Relaxed structures: Fm-3m Pb(100) on Fm-3m ZrN(100)

4 cells of Pb(100) on 5 of ZrN(100), with [01-1] along [01-3]; the film is strained by +3.2% and +3.2% in the plane and −5.4% along its normal. The learned potential PET-MAD placed the film on the substrate, for up to three pairs of terminations. DFT then relaxed up to 6 Å on each side of the interface, with the rest of the substrate held and the rest of the film rigid, and the same atoms of each slab alone.

The interface (N30Pb20Zr30), relaxed in r2SCAN+rVV10:
80
Lattice="3.2387 6.4773 0 -6.4773 3.2387 0 0 0 38.4" pbc="T T F"
N -6.473 3.24 7.247
N -3.234 3.24 7.247
N 0.004 3.24 7.247
N -3.234 6.478 7.247
N 0.004 6.478 7.247
Zr -1.618 1.62 7.45
Zr -4.856 4.858 7.45
Zr -1.618 4.858 7.45
Zr 1.621 4.858 7.45
Zr -1.618 8.097 7.45
N -1.617 1.619 9.602
Zr -3.239 3.237 9.635
Zr -0.001 3.237 9.635
N -4.856 4.857 9.602
N -1.617 4.857 9.602
N 1.621 4.857 9.602
Zr -3.239 6.476 9.635
Zr 0 6.476 9.635
Zr 3.238 6.476 9.635
N -1.617 8.096 9.602
N 0 0 11.911
Zr -1.619 1.619 11.911
N -3.239 3.239 11.911
N 0 3.239 11.911
Zr -4.858 4.858 11.911
Zr -1.619 4.858 11.911
Zr 1.619 4.858 11.911
N -3.239 6.477 11.911
N 0 6.477 11.911
Zr -1.619 8.097 11.911
Zr 0 0 14.201
N -1.619 1.619 14.201
Zr -3.239 3.239 14.201
Zr 0 3.239 14.201
N -4.858 4.858 14.201
N -1.619 4.858 14.201
N 1.619 4.858 14.201
Zr -3.239 6.477 14.201
Zr 0 6.477 14.201
N -1.619 8.097 14.201
Zr -1.618 1.621 16.488
Zr -4.858 4.858 16.508
Zr -1.62 4.856 16.488
Zr 1.621 4.857 16.488
N 0 6.477 16.541
Zr -1.621 8.097 16.488
N -3.237 3.237 16.567
N -0.001 3.239 16.567
N -3.237 6.478 16.567
N 3.238 6.475 16.567
N -1.62 1.587 18.713
N -4.858 4.856 18.739
N -1.619 4.888 18.712
N 1.589 4.857 18.712
N -1.587 8.095 18.712
Zr -3.219 3.215 18.831
Zr -0.018 3.261 18.834
Zr -3.216 6.495 18.833
Zr 0 6.477 18.792
Zr 3.215 6.457 18.832
Pb -4.852 4.856 21.28
Pb -1.605 3.217 21.801
Pb -3.227 8.084 21.801
Pb 0.003 6.442 21.987
Pb -0.781 0.834 24.171
Pb -4.1 2.414 24.169
Pb 0.876 3.993 24.18
Pb -2.44 5.574 24.177
Pb -1.61 3.205 26.58
Pb -4.848 4.824 26.58
Pb 0.01 6.443 26.58
Pb -3.229 8.063 26.58
Pb -0.802 0.774 29.037
Pb -4.04 2.394 29.037
Pb 0.818 4.013 29.037
Pb -2.421 5.632 29.037
Pb -1.608 3.203 31.306
Pb -4.846 4.822 31.306
Pb 0.012 6.441 31.306
Pb -3.227 8.061 31.306

The strained slab of Fm-3m Pb(100) alone (Pb20), relaxed in r2SCAN+rVV10:
20
Lattice="3.2387 6.4773 0 -6.4773 3.2387 0 0 0 22.4" pbc="T T F"
Pb -1.527 3.396 6.395
Pb -4.748 5.007 6.392
Pb -0.109 6.278 6.39
Pb -3.287 7.865 6.388
Pb -0.799 0.769 8.541
Pb -4.035 2.39 8.562
Pb 0.825 4.008 8.796
Pb -2.417 5.626 8.818
Pb -1.607 3.191 11.168
Pb -4.846 4.811 11.168
Pb 0.012 6.43 11.168
Pb -3.227 8.049 11.168
Pb -0.799 0.761 13.624
Pb -4.038 2.38 13.624
Pb 0.82 4 13.624
Pb -2.418 5.619 13.624
Pb -1.605 3.189 15.893
Pb -4.844 4.809 15.893
Pb 0.014 6.428 15.893
Pb -3.225 8.047 15.893
